Relaxed structures: I-42m Cu2CdSiTe4(110) on R-3m RbHoSe2(10-14)

3 cells of Cu2CdSiTe4(110) on 4 of RbHoSe2(10-14), with [1-10] along [1-210]; the film is strained by +4.7% and −3.5% in the plane and −1.2% along its normal. The learned potential PET-MAD placed the film on the substrate, for up to three pairs of terminations. DFT then relaxed up to 6 Å on each side of the interface, with the rest of the substrate held and the rest of the film rigid, and the same atoms of each slab alone.

The interface (18 Cd, 36 Cu, 24 Ho, 24 Rb, 48 Se, 18 Si and 72 Te atoms), relaxed in r2SCAN+rVV10:
240
Lattice="-8.3524 0 0 -4.1762 -18.5086 0 0 0 57.6" pbc="T T F"
Se -8.351 -16.04 6.808
Se -4.175 -16.04 6.808
Rb -10.435 -9.531 6.797
Rb -6.259 -9.531 6.797
Se -8.351 -6.786 6.808
Se -4.175 -6.786 6.808
Rb -6.259 -0.276 6.797
Rb -2.083 -0.276 6.797
Ho -10.442 -14.225 7.295
Ho -6.266 -14.225 7.295
Se -8.353 -12.223 7.258
Se -4.177 -12.223 7.258
Ho -6.266 -4.971 7.295
Ho -2.09 -4.971 7.295
Se -8.353 -2.969 7.258
Se -4.177 -2.969 7.258
Rb -8.352 -16.855 10.124
Rb -4.176 -16.855 10.124
Se -10.441 -14.158 10.055
Se -6.265 -14.158 10.055
Ho -8.354 -12.146 10.141
Ho -4.178 -12.146 10.141
Rb -8.352 -7.6 10.124
Rb -4.176 -7.6 10.124
Se -6.265 -4.903 10.055
Se -2.089 -4.903 10.055
Ho -8.354 -2.892 10.141
Ho -4.178 -2.892 10.141
Se -10.442 -10.22 10.35
Se -6.266 -10.22 10.35
Se -6.266 -0.965 10.35
Se -2.089 -0.965 10.35
Se -8.352 -12.234 13.052
Se -4.176 -12.234 13.052
Se -8.352 -2.979 13.052
Se -4.176 -2.979 13.052
Rb -10.441 -14.908 13.272
Rb -6.264 -14.908 13.272
Ho -10.441 -10.281 13.272
Ho -6.264 -10.281 13.272
Rb -6.264 -5.654 13.272
Rb -2.088 -5.654 13.272
Ho -6.264 -1.027 13.272
Ho -2.088 -1.027 13.272
Se -8.352 -17.582 13.492
Se -4.176 -17.582 13.492
Se -8.352 -8.328 13.492
Se -4.176 -8.328 13.492
Se -10.441 -10.349 16.139
Se -6.264 -10.349 16.139
Se -6.264 -1.095 16.139
Se -2.088 -1.095 16.139
Ho -8.352 -17.651 16.359
Ho -4.176 -17.651 16.359
Rb -8.352 -13.024 16.359
Rb -4.176 -13.024 16.359
Ho -8.352 -8.396 16.359
Ho -4.176 -8.396 16.359
Rb -8.352 -3.769 16.359
Rb -4.176 -3.769 16.359
Se -10.441 -15.698 16.579
Se -6.264 -15.698 16.579
Se -6.264 -6.444 16.579
Se -2.088 -6.444 16.579
Se -8.347 -17.7 19.209
Se -8.348 -8.477 19.229
Se -4.176 -8.484 19.214
Se -4.197 -17.703 19.277
Rb -6.269 -11.098 19.337
Ho -6.247 -15.795 19.405
Ho -6.266 -6.57 19.439
Ho -2.078 -6.571 19.407
Ho -10.476 -15.782 19.516
Rb -2.022 -1.889 19.494
Se -8.349 -13.848 19.607
Rb -10.426 -11.066 19.562
Se -8.341 -4.6 19.583
Se -4.183 -4.536 19.562
Rb -6.332 -1.861 19.564
Se -4.198 -13.822 19.718
Se -2.158 -6.639 22.201
Ho -8.317 -13.761 22.334
Se -6.198 -6.564 22.265
Ho -4.111 -4.63 22.278
Rb -4.039 -0.16 22.323
Se -10.441 -15.683 22.38
Se -6.332 -11.853 22.434
Ho -8.391 -4.721 22.371
Ho -4.177 -13.675 22.556
Se -6.246 -15.731 22.658
Se -2.04 -2.82 22.784
Se -10.29 -11.829 22.92
Rb -4.242 -9.148 22.862
Se -6.277 -2.837 22.908
Rb -8.275 -9.057 23.222
Rb -12.379 -18.492 23.707
Cu -7.001 -16.278 24.845
Cu -6.892 -3.813 24.939
Cu -2.542 -11.082 25.104
Te -4.809 -12.179 25.383
Te -8.765 -5.483 25.412
Te -8.896 -17.883 25.474
Te -10.365 -9.189 26.865
Te -6.641 -9.083 26.922
Te -2.564 -2.871 26.924
Te -10.896 -15.3 26.991
Te -6.251 -15.332 27.134
Si -8.454 -7.292 27.111
Te -6.208 -2.849 27.184
Si -4.335 -1.061 27.261
Si -4.359 -13.57 27.36
Cd -8.6 -13.997 27.707
Cd -4.303 -7.87 27.707
Cd -8.632 -1.712 27.824
Cu -10.59 -16.494 29.235
Cu -10.624 -10.354 29.204
Cu -6.419 -10.324 29.204
Te -8.561 -5.763 29.18
Cu -2.207 -4.094 29.178
Te -8.558 -18.048 29.285
Cu -6.464 -16.63 29.325
Te -4.357 -11.862 29.253
Cu -6.448 -4.31 29.312
Te -4.328 -18.04 29.521
Te -8.516 -11.872 29.485
Te -4.29 -5.732 29.478
Te -10.436 -15.207 31.463
Te -6.571 -15.203 31.461
Si -8.507 -13.546 31.461
Cd -4.329 -13.526 31.46
Te -6.26 -9.038 31.463
Te -2.395 -9.034 31.461
Cd -8.505 -7.357 31.46
Si -4.331 -7.376 31.461
Te -6.571 -2.864 31.461
Te -2.084 -2.868 31.463
Si -8.507 -1.206 31.461
Cd -4.329 -1.187 31.46
Te -4.354 -18.082 33.425
Te -8.53 -11.913 33.425
Te -4.354 -5.743 33.425
Cu -10.619 -16.615 33.601
Cu -6.441 -16.613 33.597
Cu -10.617 -10.444 33.597
Cu -6.443 -10.445 33.601
Cu -6.441 -4.274 33.597
Cu -2.267 -4.276 33.601
Te -8.53 -18.082 33.77
Te -4.354 -11.913 33.77
Te -8.53 -5.743 33.77
Te -10.748 -15.203 35.736
Te -6.26 -15.207 35.737
Cd -8.505 -13.526 35.734
Si -4.331 -13.546 35.735
Te -6.571 -9.034 35.736
Te -2.084 -9.038 35.737
Si -8.507 -7.376 35.735
Cd -4.329 -7.357 35.734
Te -6.26 -2.868 35.737
Te -2.395 -2.864 35.736
Cd -8.505 -1.187 35.734
Si -4.331 -1.206 35.735
Te -8.53 -18.082 37.7
Te -4.354 -11.913 37.7
Te -8.53 -5.743 37.7
Cu -10.617 -16.613 37.871
Cu -6.443 -16.615 37.876
Cu -10.619 -10.445 37.876
Cu -6.441 -10.444 37.871
Cu -6.443 -4.276 37.876
Cu -2.264 -4.274 37.871
Te -4.354 -18.082 38.045
Te -8.53 -11.913 38.045
Te -4.354 -5.743 38.045
Te -10.436 -15.207 40.011
Te -6.571 -15.203 40.01
Si -8.507 -13.546 40.009
Cd -4.329 -13.526 40.009
Te -6.26 -9.038 40.011
Te -2.395 -9.034 40.01
Cd -8.505 -7.357 40.009
Si -4.331 -7.376 40.009
Te -6.571 -2.864 40.01
Te -2.084 -2.868 40.011
Si -8.507 -1.206 40.009
Cd -4.329 -1.187 40.009
Te -4.354 -18.082 41.974
Te -8.53 -11.913 41.974
Te -4.354 -5.743 41.974
Cu -6.441 -16.613 42.146
Cu -10.617 -10.444 42.146
Cu -6.441 -4.274 42.146
Cu -10.619 -16.615 42.15
Cu -6.443 -10.445 42.15
Cu -2.267 -4.276 42.15
Te -8.53 -18.082 42.319
Te -4.354 -11.913 42.319
Te -8.53 -5.743 42.319
Te -10.748 -15.203 44.285
Te -6.26 -15.207 44.286
Cd -8.505 -13.526 44.283
Si -4.331 -13.546 44.284
Te -6.571 -9.034 44.285
Te -2.084 -9.038 44.286
Si -8.507 -7.376 44.284
Cd -4.329 -7.357 44.283
Te -6.26 -2.868 44.286
Te -2.395 -2.864 44.285
Cd -8.505 -1.187 44.283
Si -4.331 -1.206 44.284
Te -8.489 -18.038 46.209
Te -4.313 -11.869 46.209
Te -8.489 -5.699 46.209
Cu -10.658 -16.698 46.372
Cu -6.482 -10.528 46.372
Cu -2.305 -4.359 46.372
Te -4.38 -18.156 46.635
Cu -6.37 -16.487 46.556
Te -8.556 -11.987 46.635
Cu -10.546 -10.317 46.556
Te -4.38 -5.817 46.635
Cu -6.37 -4.148 46.556
Cd -4.578 -13.955 47.987
Cd -8.754 -7.786 47.987
Cd -4.578 -1.616 47.987
Te -10.475 -15.161 48.428
Te -6.299 -8.991 48.428
Te -2.122 -2.822 48.428
Si -8.472 -13.55 48.692
Si -4.296 -7.381 48.692
Si -8.472 -1.211 48.692
Te -6.718 -15.386 48.85
Te -2.542 -9.216 48.85
Te -6.718 -3.047 48.85
Cu -11.363 -16.859 49.935
Cu -7.186 -10.689 49.935
Cu -3.01 -4.52 49.935
Te -4.573 -18.478 50.793
Te -8.749 -12.309 50.793
Te -4.573 -6.139 50.793

The strained slab of I-42m Cu2CdSiTe4(110) alone (18 Cd, 36 Cu, 18 Si and 72 Te atoms), relaxed in r2SCAN+rVV10:
144
Lattice="-8.3524 0 0 -4.1762 -18.5086 0 0 0 40.32" pbc="T T F"
Te -8.732 -18.454 7.242
Te -4.552 -12.285 7.241
Te -8.727 -6.117 7.241
Cu -7.158 -16.836 8.074
Cu -2.98 -10.667 8.075
Cu -7.156 -4.498 8.075
Te -10.887 -15.336 9.224
Te -6.71 -9.166 9.224
Te -2.536 -2.996 9.223
Si -4.3 -13.506 9.357
Si -8.476 -7.336 9.357
Si -4.301 -1.166 9.357
Te -6.288 -15.149 9.582
Te -2.111 -8.979 9.582
Te -6.288 -2.81 9.583
Cd -8.722 -13.91 10.014
Cd -4.546 -7.74 10.013
Cd -0.371 -1.571 10.014
Te -8.557 -18.116 11.411
Te -4.38 -11.947 11.411
Te -8.557 -5.777 11.411
Cu -10.557 -16.473 11.495
Cu -6.381 -10.304 11.495
Cu -2.204 -4.133 11.494
Cu -6.48 -16.661 11.648
Cu -10.656 -10.491 11.648
Cu -6.48 -4.322 11.649
Te -4.318 -18.01 11.819
Te -8.494 -11.841 11.819
Te -4.317 -5.671 11.819
Si -8.509 -13.53 13.75
Cd -4.33 -13.51 13.749
Si -4.333 -7.36 13.75
Cd -8.507 -7.341 13.749
Si -8.509 -1.191 13.75
Cd -4.33 -1.171 13.749
Te -10.438 -15.192 13.752
Te -6.573 -15.188 13.751
Te -6.262 -9.022 13.752
Te -2.397 -9.018 13.751
Te -2.086 -2.853 13.752
Te -6.573 -2.848 13.751
Te -4.356 -18.067 15.714
Te -8.532 -11.897 15.714
Te -4.356 -5.728 15.714
Cu -10.621 -16.599 15.89
Cu -6.442 -16.598 15.886
Cu -10.619 -10.428 15.886
Cu -6.445 -10.43 15.89
Cu -6.442 -4.259 15.886
Cu -2.269 -4.26 15.89
Te -8.532 -18.067 16.059
Te -4.356 -11.897 16.059
Te -8.532 -5.728 16.059
Te -10.749 -15.188 18.025
Te -6.262 -15.192 18.026
Cd -8.507 -13.51 18.023
Si -4.333 -13.53 18.024
Te -6.573 -9.018 18.025
Te -2.086 -9.022 18.026
Si -8.509 -7.36 18.024
Cd -4.33 -7.341 18.023
Te -6.262 -2.853 18.026
Te -2.397 -2.848 18.025
Cd -8.507 -1.171 18.023
Si -4.333 -1.191 18.024
Te -8.532 -18.067 19.989
Te -4.356 -11.897 19.989
Te -8.532 -5.728 19.989
Cu -10.619 -16.598 20.16
Cu -6.445 -16.599 20.165
Cu -10.621 -10.43 20.165
Cu -6.442 -10.428 20.16
Cu -6.445 -4.26 20.165
Cu -2.266 -4.259 20.16
Te -4.356 -18.067 20.334
Te -8.532 -11.897 20.334
Te -4.356 -5.728 20.334
Te -10.438 -15.192 22.3
Te -6.573 -15.188 22.299
Si -8.509 -13.53 22.298
Cd -4.33 -13.51 22.298
Te -6.262 -9.022 22.3
Te -2.397 -9.018 22.299
Si -4.333 -7.36 22.298
Cd -8.507 -7.341 22.298
Te -2.086 -2.853 22.3
Te -6.573 -2.848 22.299
Si -8.509 -1.191 22.298
Cd -4.33 -1.171 22.298
Te -4.356 -18.067 24.263
Te -8.532 -11.897 24.263
Te -4.356 -5.728 24.263
Cu -10.621 -16.599 24.439
Cu -6.442 -16.598 24.435
Cu -10.619 -10.428 24.435
Cu -6.445 -10.43 24.439
Cu -6.442 -4.259 24.435
Cu -2.269 -4.26 24.439
Te -8.532 -18.067 24.608
Te -4.356 -11.897 24.608
Te -8.532 -5.728 24.608
Te -10.749 -15.188 26.574
Te -6.262 -15.192 26.575
Cd -8.507 -13.51 26.572
Si -4.333 -13.53 26.573
Te -6.573 -9.018 26.574
Te -2.086 -9.022 26.575
Si -8.509 -7.36 26.573
Cd -4.33 -7.341 26.572
Te -6.262 -2.853 26.575
Te -2.397 -2.848 26.574
Cd -8.507 -1.171 26.572
Si -4.333 -1.191 26.573
Te -8.491 -18.023 28.498
Te -4.314 -11.853 28.498
Te -8.491 -5.684 28.498
Cu -10.66 -16.682 28.661
Cu -6.484 -10.512 28.661
Cu -2.307 -4.343 28.661
Cu -6.372 -16.471 28.845
Cu -10.548 -10.302 28.845
Cu -6.372 -4.132 28.845
Te -4.381 -18.141 28.924
Te -8.557 -11.971 28.924
Te -4.381 -5.802 28.924
Cd -4.58 -13.939 30.276
Cd -8.756 -7.77 30.276
Cd -4.58 -1.6 30.276
Te -10.477 -15.145 30.717
Te -6.301 -8.976 30.717
Te -2.124 -2.806 30.717
Si -8.474 -13.535 30.981
Si -4.298 -7.365 30.981
Si -8.474 -1.196 30.981
Te -6.72 -15.37 31.139
Te -2.544 -9.2 31.139
Te -6.72 -3.031 31.139
Cu -11.364 -16.843 32.224
Cu -7.188 -10.674 32.224
Cu -3.012 -4.504 32.224
Te -4.575 -18.463 33.082
Te -8.751 -12.293 33.082
Te -4.575 -6.124 33.082
